Relaxed structures: P-3m1 PtSe2(0001) on P42/mnm GeO2(110)

6 cells of PtSe2(0001) on 4 of GeO2(110), with [1-100] along [1-10]; the film is strained by +2.8% and −3.7% in the plane and +1.1% along its normal. The learned potential PET-MAD placed the film on the substrate, for up to three pairs of terminations. DFT then relaxed up to 6 Å on each side of the interface, with the rest of the substrate held and the rest of the film rigid, and the same atoms of each slab alone.

The interface (48 Ge, 96 O, 18 Pt and 36 Se atoms), relaxed in r2SCAN+rVV10:
198
Lattice="0 6.2219 0 -11.5011 0 0 0 0 48" pbc="T T F"
O -8.629 0.003 7.086
O -5.753 0.003 7.086
O -2.878 0.003 7.086
O -0.003 0.003 7.086
O -10.064 1.957 8.185
O -7.189 1.957 8.185
O -4.314 1.957 8.185
O -1.438 1.957 8.185
O -10.065 4.259 8.175
O -7.19 4.259 8.175
O -4.315 4.259 8.175
O -1.44 4.259 8.175
Ge -10.066 6.22 8.161
Ge -7.191 6.22 8.161
Ge -4.315 6.22 8.161
Ge -1.44 6.22 8.161
Ge -8.627 3.109 8.471
Ge -5.752 3.109 8.471
Ge -2.877 3.109 8.471
Ge -0.002 3.109 8.471
O -8.625 6.217 9.527
O -5.75 6.217 9.527
O -2.875 6.217 9.527
O 0 6.217 9.527
O -8.626 3.111 10.268
O -5.751 3.111 10.268
O -2.876 3.111 10.268
O -0.001 3.111 10.268
Ge -8.626 6.221 11.399
Ge -5.751 6.221 11.399
Ge -2.876 6.221 11.399
Ge 0 6.221 11.399
O -10.064 1.223 11.452
O -7.189 1.223 11.452
O -4.313 1.223 11.452
O -1.438 1.223 11.452
Ge -10.064 3.11 11.507
Ge -7.188 3.11 11.507
Ge -4.313 3.11 11.507
Ge -1.438 3.11 11.507
O -10.063 4.997 11.457
O -7.188 4.997 11.457
O -4.313 4.997 11.457
O -1.438 4.997 11.457
O -8.626 3.111 12.664
O -5.751 3.111 12.664
O -2.875 3.111 12.664
O 0 3.111 12.664
O -8.626 0 13.355
O -5.751 0 13.355
O -2.875 0 13.355
O 0 0 13.355
Ge -10.063 0 14.565
Ge -7.188 0 14.565
Ge -4.313 0 14.565
Ge -1.438 0 14.565
O -10.063 1.901 14.565
O -7.188 1.901 14.565
O -4.313 1.901 14.565
O -1.438 1.901 14.565
Ge -8.626 3.111 14.565
Ge -5.751 3.111 14.565
Ge -2.875 3.111 14.565
Ge 0 3.111 14.565
O -10.063 4.321 14.565
O -7.188 4.321 14.565
O -4.313 4.321 14.565
O -1.438 4.321 14.565
O -8.626 0 15.775
O -5.751 0 15.775
O -2.875 0 15.775
O 0 0 15.775
O -8.626 3.111 16.466
O -5.751 3.111 16.466
O -2.875 3.111 16.466
O 0 3.111 16.466
Ge -8.626 0 17.676
Ge -5.751 0 17.676
Ge -2.875 0 17.676
Ge 0 0 17.676
O -10.063 1.21 17.676
O -7.188 1.21 17.676
O -4.313 1.21 17.676
O -1.438 1.21 17.676
Ge -10.063 3.111 17.676
Ge -7.188 3.111 17.676
Ge -4.313 3.111 17.676
Ge -1.438 3.111 17.676
O -10.063 5.012 17.676
O -7.188 5.012 17.676
O -4.313 5.012 17.676
O -1.438 5.012 17.676
O -8.626 3.111 18.886
O -5.751 3.111 18.886
O -2.875 3.111 18.886
O 0 3.111 18.886
O -8.626 0 19.577
O -5.751 0 19.577
O -2.875 0 19.577
O 0 0 19.577
Ge -10.064 -0.001 20.741
Ge -7.189 -0.001 20.74
Ge -1.437 0 20.742
Ge -4.313 6.221 20.74
O -10.063 1.888 20.791
O -7.19 1.887 20.789
O -4.314 1.886 20.786
O -1.438 1.889 20.788
Ge -8.626 3.112 20.84
Ge -5.751 3.112 20.837
Ge -2.876 3.112 20.841
Ge 0 3.112 20.844
O -10.065 4.334 20.785
O -7.19 4.334 20.784
O -4.312 4.335 20.785
O -1.436 4.335 20.789
O -8.627 0.001 21.978
O 0.001 0.004 21.981
O -5.751 6.215 21.976
O -2.875 6.221 21.977
O -8.626 3.114 22.71
O -5.752 3.121 22.703
O -2.874 3.121 22.711
O -0.001 3.113 22.718
Ge -8.623 0.002 23.781
Ge -2.878 0.004 23.781
Ge -0.002 0.009 23.786
Ge -5.75 6.219 23.779
O -7.187 1.159 24.018
O -4.313 1.159 24.022
O -10.063 5.071 24.041
O -1.441 5.069 24.038
O -10.064 1.164 24.054
O -1.44 1.167 24.057
Ge -10.064 3.12 24.073
Ge -7.188 3.106 24.059
Ge -4.314 3.107 24.059
Ge -1.439 3.121 24.075
O -7.185 5.062 24.063
O -4.314 5.062 24.06
O -8.621 3.11 25.145
O -5.751 3.069 25.136
O -2.882 3.118 25.148
O 0 3.151 25.158
Se -11.46 1.376 27.614
Se -7.626 1.399 27.611
Se -3.792 1.396 27.612
Se -9.557 4.573 27.644
Se -5.708 4.58 27.643
Se -1.862 4.572 27.645
Pt -9.544 2.414 28.914
Pt -5.709 2.419 28.916
Pt -1.874 2.413 28.913
Pt -11.46 5.535 28.989
Pt -7.627 5.54 28.972
Pt -3.792 5.539 28.974
Se -11.461 3.383 30.238
Se -7.63 3.395 30.23
Se -3.788 3.393 30.231
Se -9.54 0.323 30.266
Se -5.709 0.322 30.255
Se -1.878 0.323 30.266
Se -11.46 1.194 32.963
Se -7.626 1.194 32.963
Se -3.792 1.194 32.963
Se -9.543 4.304 32.963
Se -5.709 4.304 32.963
Se -1.875 4.304 32.963
Pt -9.543 2.194 34.28
Pt -5.709 2.194 34.28
Pt -1.875 2.194 34.28
Pt -11.46 5.305 34.28
Pt -7.626 5.305 34.28
Pt -3.792 5.305 34.28
Se -9.543 0.084 35.598
Se -5.709 0.084 35.598
Se -1.876 0.084 35.598
Se -11.46 3.195 35.598
Se -7.626 3.195 35.598
Se -3.792 3.195 35.598
Se -11.458 1.011 38.311
Se -7.624 1.011 38.311
Se -3.79 1.011 38.311
Se -9.541 4.122 38.311
Se -5.707 4.122 38.311
Se -1.873 4.122 38.311
Pt -9.541 2.002 39.613
Pt -5.707 2.002 39.613
Pt -1.873 2.002 39.613
Pt -11.458 5.113 39.613
Pt -7.624 5.113 39.613
Pt -3.79 5.113 39.613
Se -11.458 2.997 40.937
Se -7.624 2.997 40.937
Se -3.791 2.997 40.937
Se -9.541 6.108 40.937
Se -5.708 6.108 40.937
Se -1.874 6.108 40.937

The strained slab of P-3m1 PtSe2(0001) alone (18 Pt and 36 Se atoms), relaxed in r2SCAN+rVV10:
54
Lattice="0 6.2219 0 -11.5011 0 0 0 0 26.88" pbc="T T F"
Se -11.46 1.413 6.788
Se -7.625 1.415 6.788
Se -3.792 1.415 6.787
Se -9.542 4.525 6.787
Se -5.708 4.524 6.788
Se -1.876 4.525 6.788
Pt -9.543 2.409 8.109
Pt -5.709 2.408 8.11
Pt -1.876 2.408 8.109
Pt -11.46 5.518 8.109
Pt -7.625 5.519 8.109
Pt -3.793 5.52 8.109
Se -9.544 0.288 9.41
Se -5.71 0.288 9.411
Se -1.877 0.289 9.41
Se -11.461 3.399 9.411
Se -7.627 3.4 9.41
Se -3.793 3.4 9.41
Se -11.46 1.216 12.119
Se -7.626 1.216 12.119
Se -3.792 1.216 12.119
Se -9.543 4.327 12.119
Se -5.709 4.327 12.119
Se -1.875 4.327 12.119
Pt -9.543 2.216 13.436
Pt -5.709 2.216 13.436
Pt -1.875 2.216 13.436
Pt -11.46 5.327 13.436
Pt -7.626 5.327 13.436
Pt -3.792 5.327 13.436
Se -9.543 0.106 14.754
Se -5.709 0.106 14.754
Se -1.875 0.106 14.754
Se -11.46 3.217 14.754
Se -7.626 3.217 14.754
Se -3.792 3.217 14.754
Se -11.458 1.033 17.467
Se -7.624 1.033 17.467
Se -3.79 1.033 17.467
Se -9.541 4.144 17.467
Se -5.707 4.144 17.467
Se -1.873 4.144 17.467
Pt -9.541 2.025 18.769
Pt -5.707 2.025 18.769
Pt -1.873 2.025 18.769
Pt -11.458 5.136 18.769
Pt -7.624 5.136 18.769
Pt -3.79 5.136 18.769
Se -11.458 3.019 20.093
Se -7.624 3.019 20.093
Se -3.791 3.019 20.093
Se -9.541 6.13 20.093
Se -5.707 6.13 20.093
Se -1.874 6.13 20.093
